Relaxed surfaces of Zn7Al2Mg12 (Cmmm)

Miller indices refer to the conventional cell with roughly a = 5.2 Å, b = 9.1 Å, c = 16.4 Å. A slab's termination, or an adsorbate's site, needn't be the most stable one. Unless it was free, the lattice is the bulk crystal's, which may come from another functional.

A (001) slab (2 Al, 12 Mg and 7 Zn atoms), relaxed in r2SCAN with the first 10 atoms held:
21
Lattice="5.1602 0 0 2.5498 4.4862 0 0 0 29.7884" pbc="T T F"
Mg 0 0 11.412
Mg 2.568 1.494 12.816
Mg 5.142 2.992 12.816
Mg 0 0 14.2
Zn 2.58 0 15.592
Zn 1.275 2.243 15.592
Zn 3.855 2.243 15.592
Mg 0 0 16.985
Mg 2.568 1.494 18.369
Mg 5.142 2.992 18.369
Mg 2.566 1.493 7.541
Mg 5.144 2.993 7.541
Mg 0 0 8.38
Zn 2.58 0 10.115
Zn 1.275 2.243 10.115
Al 3.855 2.243 10.095
Mg 0 0 19.786
Zn 2.58 0 21.202
Zn 1.275 2.243 21.202
Al 3.855 2.243 21.265
Mg 0 0 22.668

A (001) slab (2 Al, 12 Mg and 7 Zn atoms), relaxed in r2SCAN with the first 9 atoms held:
21
Lattice="5.1602 0 0 2.5498 4.4862 0 0 0 29.7808" pbc="T T F"
Mg 2.568 1.494 12.713
Mg 5.142 2.992 12.713
Mg 0 0 14.117
Zn 2.58 0 15.54
Zn 1.275 2.243 15.54
Al 3.855 2.243 15.539
Mg 0 0 16.972
Mg 2.571 1.496 18.369
Mg 5.139 2.99 18.369
Mg 2.566 1.493 7.467
Mg 5.144 2.993 7.467
Mg 0 0 8.301
Zn 2.58 0 10.024
Zn 1.275 2.243 10.024
Zn 3.855 2.243 10.035
Mg 0 0 11.295
Mg 0 0 19.78
Zn 2.58 0 21.138
Zn 1.275 2.243 21.138
Al 3.855 2.243 21.366
Mg 0 0 22.678

A (023) slab (6 Al, 36 Mg and 21 Zn atoms), relaxed in r2SCAN with the first 21 atoms held:
63
Lattice="5.1904 0 0 2.5952 21.528 0 0 0 23.9617" pbc="T T F"
Zn 1.298 6.93 10.665
Zn 3.893 6.93 10.665
Zn 3.893 14.092 10.676
Zn 6.488 14.092 10.676
Zn 3.893 21.296 10.654
Zn 6.488 21.296 10.654
Mg 5.19 2.269 11.516
Mg 2.595 9.407 11.546
Mg 5.19 16.6 11.533
Mg 2.595 4.295 11.81
Mg 2.595 18.618 11.829
Mg 5.19 11.417 11.853
Al 2.595 1.155 12.4
Zn 5.19 8.316 12.412
Al 2.595 15.478 12.423
Mg 5.19 5.216 12.971
Mg 2.595 12.338 13.014
Mg 5.19 19.543 12.995
Mg 5.19 0.032 13.291
Mg 2.595 7.225 13.278
Mg 5.19 14.363 13.308
Zn 1.281 3.909 7.428
Zn 3.914 3.909 7.425
Zn 3.924 18.187 7.41
Zn 6.459 18.19 7.413
Zn 1.333 10.945 7.475
Zn 3.863 10.946 7.473
Mg 5.194 6.648 7.911
Mg 2.597 13.853 7.905
Mg 5.194 21.062 7.877
Mg 5.193 1.428 8.206
Mg 5.191 15.735 8.233
Mg 2.596 8.494 8.297
Al 5.191 12.815 8.73
Al 2.598 20.034 8.704
Zn 2.596 5.643 8.794
Mg 2.599 2.34 9.495
Mg 2.599 16.661 9.517
Mg 5.193 9.43 9.554
Mg 5.193 4.547 9.876
Mg 2.599 11.699 9.901
Mg 5.193 18.896 9.867
Zn 1.29 2.674 14.072
Zn 3.901 2.665 14.076
Zn 1.294 9.791 14.074
Zn 3.896 9.796 14.071
Zn 3.904 16.982 14.095
Zn 6.479 16.996 14.089
Mg 2.595 5.106 15.189
Mg 5.191 12.215 15.209
Mg 2.595 19.417 15.187
Mg 5.189 7.068 15.344
Mg 2.598 14.126 15.428
Mg 5.191 21.375 15.358
Zn 2.597 11.169 15.911
Al 5.188 4.021 16.012
Al 5.189 18.341 16.035
Mg 5.189 1.088 16.29
Mg 2.592 8.33 16.284
Mg 5.191 15.412 16.311
Mg 2.593 2.588 16.71
Mg 5.188 9.777 16.727
Mg 2.595 16.907 16.73

A (113) slab (6 Al, 36 Mg and 21 Zn atoms), relaxed in r2SCAN with the first 21 atoms held:
63
Lattice="5.1602 0 0 -2.4892 21.5767 0 0 0 23.9969" pbc="T T F"
Al 1.245 0.182 10.667
Zn 3.825 0.183 10.667
Zn 1.275 7.402 10.689
Al 3.855 7.403 10.69
Zn -1.275 14.581 10.678
Zn 1.305 14.581 10.678
Mg 2.55 4.884 11.549
Mg 2.61 19.248 11.532
Mg 0 12.093 11.563
Mg -0.04 2.86 11.847
Mg 0.018 17.218 11.825
Mg 2.568 10.08 11.868
Zn -0.03 6.003 12.442
Zn 2.58 13.182 12.431
Zn 0.03 20.36 12.42
Mg 2.529 1.927 13.015
Mg -0.018 9.146 13.038
Mg 2.592 16.284 12.995
Mg 2.55 7.116 13.33
Mg 0 14.271 13.3
Mg 2.61 21.48 13.314
Al 3.848 3.238 7.242
Al 1.296 10.456 7.257
Zn 1.289 3.226 7.354
Zn 3.901 10.435 7.355
Zn -1.287 17.615 7.443
Zn 1.333 17.625 7.45
Mg 2.539 0.458 7.895
Mg -0.012 7.669 7.923
Mg 2.594 14.845 7.943
Mg 2.621 20.134 8.245
Mg 2.556 5.77 8.307
Mg 0.002 12.98 8.318
Zn -0.059 1.46 8.729
Zn 2.553 8.708 8.775
Zn 0.016 15.87 8.805
Mg -0.026 4.796 9.498
Mg 2.583 12.021 9.527
Mg 0.038 19.188 9.505
Mg 2.577 2.641 9.835
Mg 0.027 9.858 9.85
Mg 2.6 16.967 9.895
Al 1.236 4.498 14.136
Zn 3.824 4.51 14.122
Zn -1.296 11.697 14.088
Zn 1.292 11.707 14.103
Zn -1.277 18.873 14.104
Al 1.296 18.864 14.126
Mg 2.569 9.268 15.227
Mg -0.06 2.029 15.269
Mg 0.001 16.391 15.259
Mg 2.526 0.073 15.429
Mg 2.581 14.439 15.393
Mg -0.021 7.303 15.461
Zn -0.008 10.311 15.932
Zn 2.542 3.086 16.009
Zn 2.604 17.459 15.995
Mg -0.003 13.148 16.319
Mg 2.55 5.988 16.362
Mg 2.607 20.355 16.354
Mg -0.041 4.504 16.812
Mg 2.583 11.698 16.757
Mg 0.012 18.866 16.798

A (112) slab (6 Al, 36 Mg and 21 Zn atoms), relaxed in r2SCAN with the first 25 atoms held:
63
Lattice="5.1602 0 0 0.0606 19.103 0 0 0 26.2" pbc="T T F"
Mg 5.1 1.997 11.119
Al 1.245 6.782 11.123
Zn 3.825 6.781 11.123
Mg 2.55 11.552 11.121
Mg 5.118 9.629 11.79
Zn 5.13 12.782 11.775
Mg 5.142 15.935 11.76
Mg 5.1 4.463 12.431
Mg 2.55 14.011 12.429
Zn 1.275 18.783 12.427
Al 3.855 18.782 12.426
Mg 2.51 2.528 13.095
Zn 2.52 5.727 13.103
Mg 2.532 8.925 13.112
Mg 2.55 16.472 13.738
Mg 5.1 6.984 13.772
Zn 1.245 11.728 13.755
Zn 3.825 11.728 13.755
Mg 5.079 1.826 14.415
Mg 5.118 14.531 14.398
Zn 5.13 17.729 14.407
Zn 1.214 4.674 15.083
Al 3.794 4.675 15.084
Mg 5.1 9.445 15.081
Mg 2.55 18.993 15.079
Al 3.842 9.209 7.221
Mg 5.126 13.456 7.18
Zn 1.289 9.188 7.316
Zn 2.553 14.819 7.716
Mg 2.544 11.865 7.791
Mg 2.605 18.416 7.915
Al 1.255 1.98 8.402
Mg 2.539 6.53 8.372
Mg 5.145 16.071 8.38
Zn 3.838 1.978 8.499
Mg 5.107 4.725 9.043
Zn 5.102 7.703 8.994
Mg 5.126 11.115 9.179
Mg 5.176 18.615 9.736
Zn 1.266 13.838 9.808
Zn 3.839 13.855 9.817
Mg 2.574 9.031 9.868
Mg 2.569 16.573 10.311
Mg 2.523 3.946 10.376
Zn 2.494 0.843 10.495
Zn 2.529 10.601 15.67
Mg 2.51 7.502 15.778
Mg 2.537 13.807 15.793
Zn 3.819 16.548 16.326
Al 1.235 16.553 16.35
Mg 5.107 11.884 16.408
Mg 2.491 2.378 16.581
Mg 5.074 0.409 17.116
Zn 5.087 3.638 17.173
Mg 5.079 6.75 17.177
Mg 2.49 5.072 17.71
Zn 1.221 9.444 17.665
Zn 3.822 9.453 17.662
Mg 5.098 14.336 17.869
Mg 2.532 12.044 18.252
Mg 2.548 18.4 18.264
Zn 2.537 15.476 18.479
Mg 5.113 17 18.992

A (001) slab with Cl added as an adsorbate (2 Al, 1 Cl, 12 Mg and 7 Zn atoms), relaxed in r2SCAN with the first 16 atoms held:
22
Lattice="5.1602 0 0 2.5498 4.4862 0 0 0 29.7884" pbc="T T F"
Mg 2.566 1.493 6.291
Mg 5.144 2.993 6.291
Mg 0 0 7.13
Al 3.855 2.243 8.845
Zn 2.58 0 8.865
Zn 1.275 2.243 8.865
Mg 0 0 10.162
Mg 2.568 1.494 11.566
Mg 5.142 2.992 11.566
Mg 0 0 12.95
Zn 2.58 0 14.342
Zn 1.275 2.243 14.342
Zn 3.855 2.243 14.342
Mg 0 0 15.735
Mg 2.568 1.494 17.119
Mg 5.142 2.992 17.119
Mg 0.002 0.004 18.601
Al 3.828 2.233 19.844
Zn 6.417 2.216 19.848
Zn 5.128 4.462 19.79
Mg 7.563 4.307 21.562
Cl 5.884 1.348 22.991

A (001) slab with Cl added as an adsorbate (2 Al, 1 Cl, 12 Mg and 7 Zn atoms), relaxed in r2SCAN with the first 15 atoms held:
22
Lattice="5.1602 0 0 2.5498 4.4862 0 0 0 29.7884" pbc="T T F"
Mg 0 0 5.871
Zn 2.58 0 7.337
Zn 1.275 2.243 7.337
Al 3.855 2.243 7.273
Mg 0 0 8.752
Mg 2.568 1.494 10.17
Mg 5.142 2.992 10.17
Mg 0 0 11.553
Zn 2.58 0 12.946
Zn 1.275 2.243 12.946
Zn 3.855 2.243 12.946
Mg 0 0 14.339
Mg 2.568 1.494 15.722
Mg 5.142 2.992 15.722
Mg 0 0 17.126
Zn 2.58 0 18.498
Zn 1.275 2.243 18.498
Al 3.855 2.243 18.621
Mg 0 0 20.131
Mg 2.56 1.489 21.221
Mg 5.15 2.997 21.221
Cl 3.855 2.243 23.091

A (001) slab with Cl added as an adsorbate (2 Al, 1 Cl, 12 Mg and 7 Zn atoms), relaxed in r2SCAN with the first 16 atoms held:
22
Lattice="5.1602 0 0 2.5498 4.4862 0 0 0 29.7884" pbc="T T F"
Mg 2.566 1.493 6.291
Mg 5.144 2.993 6.291
Mg 0 0 7.13
Al 3.855 2.243 8.845
Zn 2.58 0 8.865
Zn 1.275 2.243 8.865
Mg 0 0 10.162
Mg 2.568 1.494 11.566
Mg 5.142 2.992 11.566
Mg 0 0 12.95
Zn 2.58 0 14.342
Zn 1.275 2.243 14.342
Zn 3.855 2.243 14.342
Mg 0 0 15.735
Mg 2.568 1.494 17.119
Mg 5.142 2.992 17.119
Mg 0 0 18.599
Zn 2.58 0 19.765
Zn 1.275 2.243 19.765
Al 3.855 2.243 20.038
Mg 0 0 21.46
Cl 3.855 2.243 22.598

A (001) slab with OH added as an adsorbate (2 Al, 1 H, 12 Mg, 1 O and 7 Zn atoms), relaxed in r2SCAN with the first 15 atoms held:
23
Lattice="5.1602 0 0 2.5498 4.4862 0 0 0 29.7884" pbc="T T F"
Mg 0 0 5.871
Zn 2.58 0 7.337
Zn 1.275 2.243 7.337
Al 3.855 2.243 7.273
Mg 0 0 8.752
Mg 2.568 1.494 10.17
Mg 5.142 2.992 10.17
Mg 0 0 11.553
Zn 2.58 0 12.946
Zn 1.275 2.243 12.946
Zn 3.855 2.243 12.946
Mg 0 0 14.339
Mg 2.568 1.494 15.722
Mg 5.142 2.992 15.722
Mg 0 0 17.126
Zn 1.276 2.234 18.384
Al 3.858 2.231 18.511
Zn 5.127 4.476 18.517
Mg 5.172 0.026 20.187
Mg 2.563 1.5 21.068
Mg 5.118 3.017 21.072
O 6.995 3.253 21.702
H 7.212 3.63 22.562

A (001) slab with OH added as an adsorbate (2 Al, 1 H, 12 Mg, 1 O and 7 Zn atoms), relaxed in r2SCAN with the first 16 atoms held:
23
Lattice="5.1602 0 0 2.5498 4.4862 0 0 0 29.7884" pbc="T T F"
Mg 2.566 1.493 6.291
Mg 5.144 2.993 6.291
Mg 0 0 7.13
Al 3.855 2.243 8.845
Zn 2.58 0 8.865
Zn 1.275 2.243 8.865
Mg 0 0 10.162
Mg 2.568 1.494 11.566
Mg 5.142 2.992 11.566
Mg 0 0 12.95
Zn 2.58 0 14.342
Zn 1.275 2.243 14.342
Zn 3.855 2.243 14.342
Mg 0 0 15.735
Mg 2.568 1.494 17.119
Mg 5.142 2.992 17.119
Mg 2.571 4.46 18.564
Zn 2.59 0.086 19.744
Zn 6.348 2.268 19.812
Al 3.791 2.345 20.468
Mg 4.992 0.056 21.412
O 3.435 3.089 22.193
H 4.25 3.27 22.675

A (001) slab with OH added as an adsorbate (2 Al, 1 H, 12 Mg, 1 O and 7 Zn atoms), relaxed in r2SCAN with the first 15 atoms held:
23
Lattice="5.1602 0 0 2.5498 4.4862 0 0 0 29.7884" pbc="T T F"
Mg 0 0 5.871
Zn 2.58 0 7.337
Zn 1.275 2.243 7.337
Al 3.855 2.243 7.273
Mg 0 0 8.752
Mg 2.568 1.494 10.17
Mg 5.142 2.992 10.17
Mg 0 0 11.553
Zn 2.58 0 12.946
Zn 1.275 2.243 12.946
Zn 3.855 2.243 12.946
Mg 0 0 14.339
Mg 2.568 1.494 15.722
Mg 5.142 2.992 15.722
Mg 0 0 17.126
Zn 6.434 2.243 18.506
Zn 5.13 4.486 18.506
Al 3.855 2.243 18.605
Mg 0 0 20.127
Mg 2.572 1.497 21.228
Mg 5.137 2.989 21.232
O 3.853 2.242 22.492
H 3.86 2.246 23.449

A (001) slab with OH added as an adsorbate (2 Al, 1 H, 12 Mg, 1 O and 7 Zn atoms), relaxed in r2SCAN with the first 16 atoms held:
23
Lattice="5.1602 0 0 2.5498 4.4862 0 0 0 29.7884" pbc="T T F"
Mg 2.566 1.493 6.291
Mg 5.144 2.993 6.291
Mg 0 0 7.13
Al 3.855 2.243 8.845
Zn 2.58 0 8.865
Zn 1.275 2.243 8.865
Mg 0 0 10.162
Mg 2.568 1.494 11.566
Mg 5.142 2.992 11.566
Mg 0 0 12.95
Zn 2.58 0 14.342
Zn 1.275 2.243 14.342
Zn 3.855 2.243 14.342
Mg 0 0 15.735
Mg 2.568 1.494 17.119
Mg 5.142 2.992 17.119
Mg 0.062 0.008 18.572
Al 3.802 2.187 19.828
Zn 6.383 2.298 19.791
Zn 5.026 4.482 20.469
Mg 7.574 4.429 21.461
O 1.497 0.042 22.429
H 1.773 0.825 22.913
